Relaxed surfaces of Mg14ZnMnO16 (P4/mmm)

Miller indices refer to the conventional cell with roughly a = 8.6 Å, c = 4.3 Å. A slab's termination, or an adsorbate's site, needn't be the most stable one. Unless it was free, the lattice is the bulk crystal's, which may come from another functional.

A (100) slab (56 Mg, 4 Mn, 64 O and 4 Zn atoms), relaxed in r2SCAN+U with the first 64 atoms held:
128
Lattice="8.4557 0 0 4.2278 8.4561 0 0 0 29.1338" pbc="T T F"
O 2.114 4.228 11.342
O 6.342 4.228 11.342
Mg 0 0 11.401
O 2.114 0 11.419
Mg 4.228 0 11.401
O 6.342 0 11.419
Mg 2.114 2.104 11.394
O 4.228 2.113 11.403
Mg 6.342 2.104 11.394
O 8.456 2.113 11.403
Mg 4.228 4.228 11.384
Mg 8.456 4.228 11.384
O 4.228 6.343 11.403
O 8.456 6.343 11.403
Mg 6.342 6.352 11.394
Mg 10.57 6.352 11.394
O 0 0 13.518
Mg 2.114 0 13.518
O 4.228 0 13.518
Mg 6.342 0 13.518
O 2.114 2.052 13.518
Mg 4.228 2.094 13.518
O 6.342 2.052 13.518
Mg 8.456 2.094 13.518
Mn 2.114 4.228 13.518
O 4.228 4.228 13.518
Mn 6.342 4.228 13.518
O 8.456 4.228 13.518
Mg 4.228 6.362 13.518
O 6.342 6.404 13.518
Mg 8.456 6.362 13.518
O 10.57 6.404 13.518
Mg 0 0 15.634
O 2.114 0 15.616
Mg 4.228 0 15.634
O 6.342 0 15.616
Mg 2.114 2.104 15.642
O 4.228 2.113 15.632
Mg 6.342 2.104 15.642
O 8.456 2.113 15.632
O 4.228 6.343 15.632
O 8.456 6.343 15.632
Mg 6.342 6.352 15.642
Mg 10.57 6.352 15.642
O 2.114 4.228 15.694
Mg 4.228 4.228 15.651
O 6.342 4.228 15.694
Mg 8.456 4.228 15.651
O 0 0 17.746
Zn 2.114 0 17.746
O 4.228 0 17.746
Zn 6.342 0 17.746
O 2.114 2.13 17.746
Mg 4.228 2.111 17.746
O 6.342 2.13 17.746
Mg 8.456 2.111 17.746
Mg 2.114 4.228 17.746
O 4.228 4.228 17.746
Mg 6.342 4.228 17.746
O 8.456 4.228 17.746
Mg 4.228 6.345 17.746
O 6.342 6.326 17.746
Mg 8.456 6.345 17.746
O 10.57 6.326 17.746
O 2.114 0 7.126
O 6.342 0 7.126
Mg 0 0 7.217
Mg 4.228 0 7.217
Mg 2.114 2.111 7.217
O 4.228 2.109 7.182
Mg 6.342 2.111 7.217
O 8.456 2.109 7.182
O 2.114 4.228 7.163
Mg 4.228 4.228 7.217
O 6.342 4.228 7.163
Mg 8.456 4.228 7.217
O 4.228 6.347 7.182
Mg 6.342 6.345 7.217
O 8.456 6.347 7.182
Mg 10.57 6.345 7.217
O 0 0 9.3
Zn 2.114 0 9.275
O 4.228 0 9.3
Zn 6.342 0 9.275
O 2.114 2.135 9.295
Mg 4.228 2.113 9.292
O 6.342 2.135 9.295
Mg 8.456 2.113 9.292
Mg 2.114 4.228 9.275
O 4.228 4.228 9.289
Mg 6.342 4.228 9.275
O 8.456 4.228 9.289
Mg 4.228 6.343 9.292
O 6.342 6.321 9.295
Mg 8.456 6.343 9.292
O 10.57 6.321 9.295
Mg 0 0 19.845
Mg 4.228 0 19.845
O 4.228 2.113 19.847
O 8.456 2.113 19.847
O 2.114 4.228 19.827
O 6.342 4.228 19.827
O 4.228 6.343 19.847
O 8.456 6.343 19.847
O 2.114 0 19.865
O 6.342 0 19.865
Mg 2.114 2.116 19.851
Mg 6.342 2.116 19.851
Mg 4.228 4.228 19.853
Mg 8.456 4.228 19.853
Mg 6.342 6.34 19.851
Mg 10.57 6.34 19.851
Mg 2.114 0 21.936
Mg 6.342 0 21.936
Mg 4.228 2.087 21.92
Mg 8.456 2.087 21.92
Mg 4.228 6.369 21.92
Mg 8.456 6.369 21.92
O 0 0 21.967
O 4.228 0 21.967
O 2.114 2.061 21.977
O 6.342 2.061 21.977
O 4.228 4.228 21.981
O 8.456 4.228 21.981
O 6.342 6.395 21.977
O 10.57 6.395 21.977
Mn 2.114 4.228 22.053
Mn 6.342 4.228 22.053

A (100) slab (56 Mg, 4 Mn, 64 O and 4 Zn atoms), relaxed in r2SCAN+U with the first 64 atoms held:
128
Lattice="8.4557 0 0 4.2278 8.4561 0 0 0 29.1801" pbc="T T F"
O 0 0 11.388
Mg 2.114 0 11.388
O 4.228 0 11.388
Mg 6.342 0 11.388
O 2.114 2.052 11.388
Mg 4.228 2.094 11.388
O 6.342 2.052 11.388
Mg 8.456 2.094 11.388
Mn 2.114 4.228 11.388
O 4.228 4.228 11.388
Mn 6.342 4.228 11.388
O 8.456 4.228 11.388
Mg 4.228 6.362 11.388
O 6.342 6.404 11.388
Mg 8.456 6.362 11.388
O 10.57 6.404 11.388
Mg 0 0 13.505
O 2.114 0 13.486
Mg 4.228 0 13.505
O 6.342 0 13.486
Mg 2.114 2.104 13.512
O 4.228 2.113 13.503
Mg 6.342 2.104 13.512
O 8.456 2.113 13.503
Mg 4.228 4.228 13.522
Mg 8.456 4.228 13.522
O 4.228 6.343 13.503
O 8.456 6.343 13.503
Mg 6.342 6.352 13.512
Mg 10.57 6.352 13.512
O 2.114 4.228 13.564
O 6.342 4.228 13.564
O 0 0 15.616
Zn 2.114 0 15.616
O 4.228 0 15.616
Zn 6.342 0 15.616
O 2.114 2.13 15.616
Mg 4.228 2.111 15.616
O 6.342 2.13 15.616
Mg 8.456 2.111 15.616
Mg 2.114 4.228 15.616
O 4.228 4.228 15.616
Mg 6.342 4.228 15.616
O 8.456 4.228 15.616
Mg 4.228 6.345 15.616
O 6.342 6.326 15.616
Mg 8.456 6.345 15.616
O 10.57 6.326 15.616
Mg 0 0 17.727
O 2.114 0 17.746
Mg 4.228 0 17.727
O 6.342 0 17.746
Mg 2.114 2.104 17.72
O 4.228 2.113 17.73
Mg 6.342 2.104 17.72
O 8.456 2.113 17.73
O 2.114 4.228 17.668
Mg 4.228 4.228 17.711
O 6.342 4.228 17.668
Mg 8.456 4.228 17.711
O 4.228 6.343 17.73
O 8.456 6.343 17.73
Mg 6.342 6.352 17.72
Mg 10.57 6.352 17.72
O 2.114 2.114 7.142
O 6.342 2.114 7.142
O 4.228 4.228 7.124
O 8.456 4.228 7.124
O 6.342 6.342 7.142
O 10.57 6.342 7.142
O 0 0 7.16
Zn 2.114 0 7.187
O 4.228 0 7.16
Zn 6.342 0 7.187
Mg 4.228 2.101 7.182
Mg 8.456 2.101 7.182
Mg 2.114 4.228 7.159
Mg 6.342 4.228 7.159
Mg 4.228 6.355 7.182
Mg 8.456 6.355 7.182
O 2.114 4.228 9.206
Mg 4.228 4.228 9.245
O 6.342 4.228 9.206
Mg 8.456 4.228 9.245
Mg 0 0 9.275
O 2.114 0 9.301
Mg 4.228 0 9.275
O 6.342 0 9.301
Mg 2.114 2.105 9.262
O 4.228 2.117 9.278
Mg 6.342 2.105 9.262
O 8.456 2.117 9.278
O 4.228 6.339 9.278
O 8.456 6.339 9.278
Mg 6.342 6.351 9.262
Mg 10.57 6.351 9.262
O 0 0 19.835
O 4.228 0 19.835
O 2.114 2.056 19.837
Mg 4.228 2.098 19.841
O 6.342 2.056 19.837
Mg 8.456 2.098 19.841
O 4.228 4.228 19.84
O 8.456 4.228 19.84
Mg 4.228 6.358 19.841
O 6.342 6.4 19.837
Mg 8.456 6.358 19.841
O 10.57 6.4 19.837
Mg 2.114 0 19.851
Mg 6.342 0 19.851
Mn 2.114 4.228 19.86
Mn 6.342 4.228 19.86
Mg 0 0 21.917
Mg 4.228 0 21.917
Mg 2.114 2.106 21.935
Mg 6.342 2.106 21.935
Mg 6.342 6.35 21.935
Mg 10.57 6.35 21.935
O 2.114 0 21.982
O 6.342 0 21.982
O 4.228 2.115 21.951
O 8.456 2.115 21.951
Mg 4.228 4.228 21.959
Mg 8.456 4.228 21.959
O 4.228 6.341 21.951
O 8.456 6.341 21.951
O 2.114 4.228 22.078
O 6.342 4.228 22.078
